Relaxed structures: Fm-3m ThO2(110) on P63/m Si3N4(10-10)

2 cells of ThO2(110) on 2 of Si3N4(10-10), with [001] along [0001]; the film is strained by +3.9% and −3.9% in the plane and +0.5% along its normal. The learned potential PET-MAD placed the film on the substrate, for up to three pairs of terminations. DFT then relaxed up to 6 Å on each side of the interface, with the rest of the substrate held and the rest of the film rigid, and the same atoms of each slab alone.

The interface (48 N, 40 O, 36 Si and 20 Th atoms), relaxed in r2SCAN+rVV10:
144
Lattice="5.8054 0 0 0 7.5971 0 0 0 51.2" pbc="T T F"
N 2.179 3.792 6.75
N 5.082 3.792 6.75
N 2.175 6.566 6.868
N 5.078 6.566 6.868
Si 0.724 7.366 6.929
Si 3.627 7.366 6.929
N 0.725 1.39 7.051
N 3.628 1.39 7.051
Si 2.177 2.332 7.456
Si 5.08 2.332 7.456
Si 2.178 5.009 7.824
Si 5.08 5.009 7.824
N 0.726 5.274 8.779
N 3.629 5.274 8.779
N 2.177 2.349 9.213
N 5.08 2.349 9.213
Si 0.726 2.409 10.155
Si 3.629 2.409 10.155
Si 0.724 5.399 10.515
Si 3.627 5.399 10.515
N 2.175 6.233 10.958
N 5.078 6.233 10.958
N 0.725 1.015 11.174
N 3.628 1.015 11.174
N 0.725 3.803 11.179
N 3.628 3.803 11.179
Si 2.177 0.215 11.666
Si 5.08 0.215 11.666
Si 0.726 3.583 12.902
Si 3.628 3.583 12.902
N 2.177 0 13.381
N 5.08 0 13.381
N 2.177 2.776 13.401
N 5.08 2.776 13.401
N 0.726 5.169 13.602
N 3.628 5.169 13.602
Si 2.177 6.005 14.052
Si 5.08 6.005 14.052
Si 2.177 1.377 14.424
Si 5.08 1.377 14.424
N 0.726 1.406 15.373
N 3.628 1.406 15.373
N 2.177 6.191 15.775
N 5.08 6.191 15.775
Si 0.726 6.22 16.723
Si 3.628 6.22 16.723
Si 0.726 1.592 17.096
Si 3.628 1.592 17.096
N 2.177 2.428 17.545
N 5.08 2.428 17.545
N 0.726 4.821 17.746
N 3.628 4.821 17.746
N 0.726 0 17.767
N 3.628 0 17.767
Si 2.177 4.014 18.245
Si 5.08 4.014 18.245
Si 0.726 7.382 19.481
Si 3.628 7.382 19.481
N 2.172 3.822 19.967
N 5.085 3.822 19.967
N 2.176 6.584 20.009
N 5.08 6.584 20.009
N 0.726 1.389 20.112
N 3.628 1.392 20.107
Si 2.176 2.206 20.579
Si 5.08 2.206 20.578
Si 2.162 5.186 21.043
Si 5.095 5.186 21.043
N 0.726 5.237 22.036
N 3.628 5.211 21.992
N 2.18 2.316 22.288
N 5.076 2.316 22.288
Si 3.628 2.369 23.211
Si 0.725 2.373 23.254
Si 3.628 5.141 23.717
Si 0.726 5.101 23.826
N 0.726 0.791 24.053
N 3.628 0.894 24.216
N 2.212 6.004 24.346
N 5.045 6.004 24.346
N 0.726 3.561 24.386
N 3.628 3.59 24.375
Si 2.14 0.099 24.659
Si 5.116 0.099 24.659
O 2.179 0.261 26.335
O 5.077 0.26 26.335
Th 3.628 2.413 26.512
Th 3.628 5.894 26.831
O 2.271 4.151 26.918
O 4.984 4.151 26.919
Th 0.725 0.344 28.595
O 2.192 2.117 28.561
O 5.063 2.117 28.562
Th 0.725 4.093 28.595
O 2.188 6.118 28.656
O 5.067 6.118 28.656
O 2.151 0.336 30.62
O 5.103 0.336 30.621
Th 3.627 2.21 30.579
O 2.174 4.112 30.581
O 5.081 4.113 30.582
Th 3.627 6.036 30.641
Th 0.724 0.324 32.59
O 2.193 2.223 32.589
O 5.059 2.225 32.592
Th 0.724 4.123 32.59
O 2.193 6.022 32.589
O 5.059 6.023 32.592
O 2.157 0.326 34.578
O 5.096 0.324 34.576
Th 3.627 2.224 34.577
O 2.157 4.124 34.578
O 5.096 4.122 34.576
Th 3.627 6.022 34.577
Th 0.724 0.324 36.563
O 2.193 2.223 36.563
O 5.059 2.225 36.565
Th 0.724 4.123 36.563
O 2.193 6.022 36.563
O 5.059 6.023 36.565
O 5.096 0.324 38.549
Th 3.627 2.224 38.55
O 5.096 4.122 38.549
Th 3.627 6.022 38.55
O 2.157 0.326 38.552
O 2.157 4.124 38.552
Th 0.726 0.326 40.514
O 2.197 2.225 40.541
O 5.064 2.225 40.54
Th 0.726 4.124 40.514
O 2.197 6.024 40.541
O 5.064 6.023 40.54
O 2.135 0.327 42.514
O 5.112 0.326 42.514
O 2.135 4.125 42.514
O 5.112 4.125 42.514
Th 3.629 2.226 42.667
Th 3.629 6.024 42.667
Th 0.726 0.326 44.32
Th 0.726 4.124 44.32
O 2.093 2.226 44.454
O 5.157 2.226 44.455
O 2.093 6.025 44.454
O 5.157 6.024 44.455

The strained slab of Fm-3m ThO2(110) alone (40 O and 20 Th atoms), relaxed in r2SCAN+rVV10:
60
Lattice="5.8054 0 0 0 7.5971 0 0 0 32" pbc="T T F"
O 2.262 0.337 7.105
O 4.986 0.337 7.105
O 2.262 4.135 7.106
O 4.986 4.135 7.106
Th 3.624 2.236 7.234
Th 3.624 6.035 7.234
Th 0.721 0.337 8.948
Th 0.721 4.135 8.948
O 2.194 2.236 9.051
O 5.054 2.236 9.052
O 2.194 6.034 9.051
O 5.054 6.034 9.052
O 2.16 0.336 11.03
O 5.086 0.337 11.031
O 2.16 4.135 11.03
O 5.086 4.135 11.031
Th 3.623 2.236 11.069
Th 3.623 6.034 11.07
Th 0.72 0.336 13.02
O 2.189 2.235 13.019
O 5.055 2.236 13.022
Th 0.72 4.135 13.02
O 2.189 6.034 13.019
O 5.055 6.035 13.022
O 2.153 0.337 15.009
O 5.092 0.336 15.006
Th 3.622 2.235 15.007
O 2.153 4.136 15.009
O 5.092 4.134 15.006
Th 3.622 6.034 15.007
Th 0.72 0.336 16.994
O 2.189 2.235 16.993
O 5.055 2.236 16.996
Th 0.72 4.135 16.994
O 2.189 6.034 16.993
O 5.055 6.035 16.996
O 2.153 0.337 18.982
O 5.092 0.336 18.98
Th 3.622 2.235 18.98
O 2.153 4.136 18.982
O 5.092 4.134 18.98
Th 3.622 6.034 18.98
Th 0.722 0.337 20.944
Th 0.722 4.136 20.944
O 2.193 2.237 20.971
O 5.06 2.236 20.97
O 2.193 6.036 20.971
O 5.06 6.035 20.97
O 2.131 0.338 22.944
O 5.107 0.338 22.944
O 2.131 4.137 22.944
O 5.107 4.137 22.944
Th 3.625 2.238 23.098
Th 3.625 6.036 23.098
Th 0.722 0.338 24.75
Th 0.722 4.136 24.75
O 2.089 2.238 24.884
O 5.153 2.237 24.885
O 2.089 6.037 24.884
O 5.153 6.036 24.885
